Relaxed structures from a DFT study of N2 adsorbed on a free sheet of graphene

They can include metastable forms and reference structures, such as a clean host or a free molecule. Learned potentials proposed many of the starting structures, and made any amorphous part.

A slab (C50N2), relaxed in r2SCAN+rVV10 with the first atom held:
52
Lattice="12.2736 0 0 -6.1368 10.6293 0 0 0 17" pbc="T T F"
C 0 0 5.001
C 2.455 0 5.004
C 4.909 0 5.008
C 7.364 0 5.008
C 9.819 0 5.005
C 0 1.417 5
C 2.455 1.417 5.002
C 4.909 1.417 5.008
C 7.364 1.417 5.009
C 9.819 1.417 5.005
C -1.227 2.126 5.001
C 1.227 2.126 4.998
C 3.682 2.126 5.004
C 6.137 2.126 5.009
C 8.591 2.126 5.007
C -1.227 3.543 5
C 1.227 3.543 4.993
C 3.682 3.543 5.002
C 6.137 3.543 5.009
C 8.592 3.543 5.008
C -2.455 4.252 5.004
C 0 4.252 4.993
C 2.455 4.252 4.995
C 4.909 4.252 5.006
C 7.364 4.252 5.009
C -2.455 5.669 5.005
C 0 5.669 4.994
C 2.455 5.669 4.996
C 4.909 5.669 5.006
C 7.364 5.669 5.009
C -3.682 6.378 5.008
C -1.227 6.378 5.001
C 1.227 6.378 4.995
C 3.682 6.378 5.003
C 6.137 6.378 5.008
C -3.682 7.795 5.007
C -1.227 7.795 5.005
C 1.227 7.795 5.002
C 3.682 7.795 5.004
C 6.137 7.795 5.006
C -4.91 8.503 5.006
C -2.455 8.503 5.007
C 0 8.503 5.005
C 2.455 8.503 5.004
C 4.909 8.503 5.005
C -4.909 9.921 5.003
C -2.455 9.921 5.007
C 0 9.921 5.008
C 2.455 9.921 5.006
C 4.909 9.921 5.003
N 1.713 4.853 8.218
N 0.641 5.066 8.211

A slab (C50N2), relaxed in r2SCAN+rVV10 with the first atom held:
52
Lattice="12.2736 0 0 -6.1368 10.6293 0 0 0 17" pbc="T T F"
C 0 0 5.001
C 2.455 0 5.001
C 4.909 0 4.998
C 7.364 0 4.995
C 9.819 0 4.995
C 0 1.417 4.997
C 2.455 1.417 5
C 4.91 1.417 4.998
C 7.364 1.417 4.992
C 9.819 1.417 4.987
C -1.227 2.126 4.988
C 1.227 2.126 4.998
C 3.682 2.126 5
C 6.137 2.126 4.995
C 8.592 2.126 4.986
C -1.227 3.543 4.986
C 1.227 3.543 4.996
C 3.682 3.543 4.999
C 6.137 3.543 4.995
C 8.592 3.543 4.985
C -2.455 4.252 4.984
C 0 4.252 4.992
C 2.455 4.252 4.998
C 4.909 4.252 4.998
C 7.364 4.252 4.992
C -2.455 5.669 4.991
C 0 5.669 4.994
C 2.455 5.669 4.998
C 4.91 5.669 4.998
C 7.364 5.669 4.995
C -3.682 6.378 4.995
C -1.227 6.378 4.994
C 1.227 6.377 4.997
C 3.682 6.377 4.999
C 6.137 6.377 4.998
C -3.682 7.795 4.998
C -1.227 7.795 4.997
C 1.227 7.795 4.998
C 3.682 7.795 4.999
C 6.137 7.795 5
C -4.909 8.503 5.001
C -2.455 8.503 4.998
C 0 8.503 4.997
C 2.455 8.503 4.998
C 4.909 8.503 5
C -4.909 9.921 5.002
C -2.455 9.921 5
C 0 9.921 4.997
C 2.455 9.921 4.996
C 4.91 9.921 4.999
N 9.27 2.829 8.202
N 10.362 2.88 8.203

A slab (C50N2), relaxed in r2SCAN+rVV10 with the first atom held:
52
Lattice="12.2736 0 0 -6.1368 10.6293 0 0 0 17" pbc="T T F"
C 0 0 5.001
C 2.455 0 5.005
C 4.909 0 5.01
C 7.364 0 5.011
C 9.819 0 5.005
C 0 1.417 4.994
C 2.455 1.417 5.002
C 4.91 1.417 5.01
C 7.364 1.417 5.01
C 9.819 1.417 5.003
C -1.227 2.126 4.995
C 1.227 2.126 4.995
C 3.682 2.126 5.007
C 6.137 2.126 5.011
C 8.592 2.126 5.007
C -1.227 3.543 4.996
C 1.227 3.543 4.996
C 3.682 3.543 5.007
C 6.137 3.543 5.011
C 8.592 3.543 5.008
C -2.455 4.252 5.004
C 0 4.252 4.996
C 2.455 4.252 5.004
C 4.909 4.252 5.011
C 7.364 4.252 5.011
C -2.455 5.669 5.007
C 0 5.669 5.004
C 2.455 5.669 5.007
C 4.909 5.669 5.011
C 7.364 5.669 5.011
C -3.682 6.378 5.01
C -1.227 6.378 5.007
C 1.227 6.378 5.007
C 3.682 6.378 5.01
C 6.137 6.378 5.011
C -3.682 7.795 5.01
C -1.227 7.795 5.01
C 1.227 7.795 5.01
C 3.682 7.795 5.01
C 6.137 7.795 5.009
C -4.909 8.503 5.008
C -2.455 8.503 5.01
C 0 8.503 5.011
C 2.455 8.503 5.01
C 4.909 8.503 5.008
C -4.909 9.921 5.005
C -2.455 9.921 5.009
C 0 9.921 5.011
C 2.455 9.921 5.009
C 4.909 9.921 5.005
N 0.54 2.792 8.219
N -0.551 2.861 8.216

A slab (C50N2), relaxed in r2SCAN+rVV10 with the first atom held:
52
Lattice="12.2736 0 0 -6.1368 10.6293 0 0 0 17" pbc="T T F"
C 0 0 5.001
C 2.455 0 4.999
C 4.909 0 4.999
C 7.364 0 4.999
C 9.819 0 4.999
C 0 1.417 4.991
C 2.455 1.417 4.995
C 4.91 1.417 4.998
C 7.364 1.417 4.998
C 9.819 1.417 4.995
C -1.227 2.126 4.989
C 1.227 2.126 4.989
C 3.682 2.126 4.996
C 6.137 2.126 4.998
C 8.592 2.126 4.996
C -1.227 3.543 4.987
C 1.227 3.543 4.987
C 3.682 3.543 4.996
C 6.137 3.543 4.998
C 8.592 3.543 4.995
C -2.455 4.252 4.992
C 0 4.252 4.986
C 2.455 4.252 4.992
C 4.909 4.252 4.998
C 7.364 4.252 4.997
C -2.455 5.669 4.994
C 0 5.669 4.991
C 2.455 5.669 4.995
C 4.909 5.669 4.999
C 7.364 5.669 4.998
C -3.682 6.377 4.998
C -1.227 6.378 4.994
C 1.227 6.378 4.994
C 3.682 6.377 4.998
C 6.137 6.377 5
C -3.682 7.795 5
C -1.227 7.795 4.997
C 1.227 7.795 4.997
C 3.682 7.795 5
C 6.137 7.795 5.002
C -4.91 8.503 5.002
C -2.455 8.503 4.999
C 0 8.503 4.998
C 2.455 8.503 4.999
C 4.909 8.503 5.002
C -4.909 9.921 5.002
C -2.455 9.921 5
C 0 9.921 4.998
C 2.455 9.921 5
C 4.909 9.921 5.002
N 0.532 2.726 8.207
N -0.549 2.887 8.205
